Relaxed structures: In2Ti2O7

In In2Ti2O7, every In atom was replaced by Al, Ga or Tl. Each began in the structure of In2Ti2O7, and the atoms and the lattice relaxed within its symmetry.

In2Ti2O7 (C2/m), relaxed in PBEsol (Quantum ESPRESSO):
{"group": "C2/m", "cell": {"a": 6.468, "b": 9.05, "c": 5.203, "beta": 100.61}, "sites": [["In", "4g", 0, 0.3116, 0], ["O", "2c", 0, 0, 0.5], ["O", "4i", 0.0701, 0.5, 0.2727], ["O", "8j", 0.2323, 0.1703, 0.2067], ["Ti", "4i", 0.249, 0.5, 0.6007]]}

In2Ti2O7 (C2/m), relaxed in SCAN+rVV10 (VASP):
{"group": "C2/m", "cell": {"a": 6.479, "b": 9.036, "c": 5.207, "beta": 100.71}, "sites": [["In", "4g", 0, 0.3114, 0], ["O", "2c", 0, 0, 0.5], ["O", "4i", 0.0697, 0.5, 0.2722], ["O", "8j", 0.2327, 0.1709, 0.2073], ["Ti", "4i", 0.249, 0.5, 0.6002]]}

In2Ti2O7 (C2/m), relaxed in PBEsol+U (SIESTA):
{"group": "C2/m", "cell": {"a": 6.511, "b": 9.151, "c": 5.255, "beta": 100.02}, "sites": [["In", "4g", 0, 0.3104, 0], ["O", "2c", 0, 0, 0.5], ["O", "4i", 0.0661, 0.5, 0.2733], ["O", "8j", 0.2336, 0.1716, 0.209], ["Ti", "4i", 0.2467, 0.5, 0.6004]]}

Al2Ti2O7 (C2/m), unstable to distortion according to a learned potential, relaxed in HSE06 (VASP):
{"group": "C2/m", "cell": {"a": 6.176, "b": 8.164, "c": 5.1, "beta": 103.35}, "sites": [["Al", "4g", 0, 0.3194, 0], ["O", "2c", 0, 0, 0.5], ["O", "4i", 0.0578, 0.5, 0.2492], ["O", "8j", 0.2119, 0.1846, 0.1921], ["Ti", "4i", 0.2484, 0, 0.3895]]}

Al2Ti2O7 (C2/m), unstable to distortion according to a learned potential, relaxed in SCAN+rVV10 (VASP):
{"group": "C2/m", "cell": {"a": 6.163, "b": 8.163, "c": 5.094, "beta": 103.36}, "sites": [["Al", "4g", 0, 0.3195, 0], ["O", "2c", 0, 0, 0.5], ["O", "4i", 0.058, 0.5, 0.2477], ["O", "8j", 0.2139, 0.1863, 0.1931], ["Ti", "4i", 0.2499, 0, 0.3902]]}

Ga2Ti2O7 (C2/m), unstable to distortion according to a learned potential, relaxed in PBEsol (Quantum ESPRESSO):
{"group": "C2/m", "cell": {"a": 6.259, "b": 8.404, "c": 5.13, "beta": 102.44}, "sites": [["Ga", "4g", 0, 0.3152, 0], ["O", "2c", 0, 0, 0.5], ["O", "4i", 0.061, 0.5, 0.2565], ["O", "8j", 0.221, 0.1821, 0.1992], ["Ti", "4i", 0.2495, 0.5, 0.606]]}

Ga2Ti2O7 (C2/m), unstable to distortion according to a learned potential, relaxed in r2SCAN (VASP):
{"group": "C2/m", "cell": {"a": 6.277, "b": 8.411, "c": 5.14, "beta": 102.6}, "sites": [["Ga", "4g", 0, 0.3155, 0], ["O", "2c", 0, 0, 0.5], ["O", "4i", 0.0602, 0.5, 0.2559], ["O", "8j", 0.2203, 0.1823, 0.1984], ["Ti", "4i", 0.25, 0, 0.3937]]}

Ga2Ti2O7 (C2/m), unstable to distortion according to a learned potential, relaxed in SCAN+rVV10 (VASP):
{"group": "C2/m", "cell": {"a": 6.271, "b": 8.349, "c": 5.132, "beta": 102.58}, "sites": [["Ga", "4g", 0, 0.3157, 0], ["O", "2c", 0, 0, 0.5], ["O", "4i", 0.0595, 0.5, 0.2556], ["O", "8j", 0.2208, 0.1832, 0.1995], ["Ti", "4i", 0.2496, 0.5, 0.6045]]}

Tl2Ti2O7 (C2/m), relaxed in HSE06 (VASP):
{"group": "C2/m", "cell": {"a": 6.618, "b": 9.321, "c": 5.259, "beta": 100.9}, "sites": [["O", "2c", 0, 0, 0.5], ["O", "4i", 0.0723, 0.5, 0.2816], ["O", "8j", 0.2328, 0.1647, 0.21], ["Ti", "4i", 0.2468, 0, 0.4017], ["Tl", "4g", 0, 0.3098, 0]]}

Tl2Ti2O7 (C2/m), relaxed in PBEsol (Quantum ESPRESSO):
{"group": "C2/m", "cell": {"a": 6.619, "b": 9.339, "c": 5.273, "beta": 100.61}, "sites": [["O", "2c", 0, 0, 0.5], ["O", "4i", 0.0702, 0.5, 0.2819], ["O", "8j", 0.2346, 0.1658, 0.2138], ["Ti", "4i", 0.2485, 0, 0.4032], ["Tl", "4g", 0, 0.3095, 0]]}

Tl2Ti2O7 (C2/m), relaxed in SCAN+rVV10 (VASP):
{"group": "C2/m", "cell": {"a": 6.652, "b": 9.227, "c": 5.273, "beta": 100.31}, "sites": [["O", "2c", 0, 0, 0.5], ["O", "4i", 0.07, 0.5, 0.2798], ["O", "8j", 0.2363, 0.168, 0.217], ["Ti", "4i", 0.2496, 0, 0.4071], ["Tl", "4g", 0, 0.307, 0]]}

Tl2Ti2O7 (C2/m), relaxed in PBEsol+U (SIESTA):
{"group": "C2/m", "cell": {"a": 6.637, "b": 9.447, "c": 5.327, "beta": 99.93}, "sites": [["O", "2c", 0, 0, 0.5], ["O", "4i", 0.0652, 0.5, 0.2821], ["O", "8j", 0.2358, 0.1675, 0.2165], ["Ti", "4i", 0.248, 0.5, 0.5967], ["Tl", "4g", 0, 0.3086, 0]]}

Tl2Ti2O7 (C2/m), held on the lattice of In2Ti2O7, relaxed in HSE06 (VASP):
{"group": "C2/m", "cell": {"a": 6.472, "b": 9.077, "c": 5.204, "beta": 100.71}, "sites": [["O", "2c", 0, 0, 0.5], ["O", "4i", 0.0696, 0.5, 0.2773], ["O", "8j", 0.2372, 0.1707, 0.221], ["Ti", "4i", 0.2486, 0.5, 0.5944], ["Tl", "4g", 0, 0.3069, 0]]}

Tl2Ti2O7 (C2/m), held on the lattice of In2Ti2O7, relaxed in PBEsol (Quantum ESPRESSO):
{"group": "C2/m", "cell": {"a": 6.468, "b": 9.05, "c": 5.203, "beta": 100.61}, "sites": [["O", "2c", 0, 0, 0.5], ["O", "4i", 0.0677, 0.5, 0.2759], ["O", "8j", 0.2414, 0.174, 0.2289], ["Ti", "4i", 0.2467, 0.5, 0.5918], ["Tl", "4g", 0, 0.305, 0]]}

Tl2Ti2O7 (C2/m), held on the lattice of In2Ti2O7, relaxed in r2SCAN (VASP):
{"group": "C2/m", "cell": {"a": 6.498, "b": 9.087, "c": 5.218, "beta": 100.65}, "sites": [["O", "2c", 0, 0, 0.5], ["O", "4i", 0.0683, 0.5, 0.276], ["O", "8j", 0.2399, 0.173, 0.2263], ["Ti", "4i", 0.2473, 0.5, 0.5924], ["Tl", "4g", 0, 0.3054, 0]]}

Tl2Ti2O7 (C2/m), held on the lattice of In2Ti2O7, relaxed in SCAN+rVV10 (VASP):
{"group": "C2/m", "cell": {"a": 6.479, "b": 9.036, "c": 5.207, "beta": 100.71}, "sites": [["O", "2c", 0, 0, 0.5], ["O", "4i", 0.0672, 0.5, 0.275], ["O", "8j", 0.2419, 0.1748, 0.2296], ["Ti", "4i", 0.2462, 0.5, 0.5912], ["Tl", "4g", 0, 0.3037, 0]]}
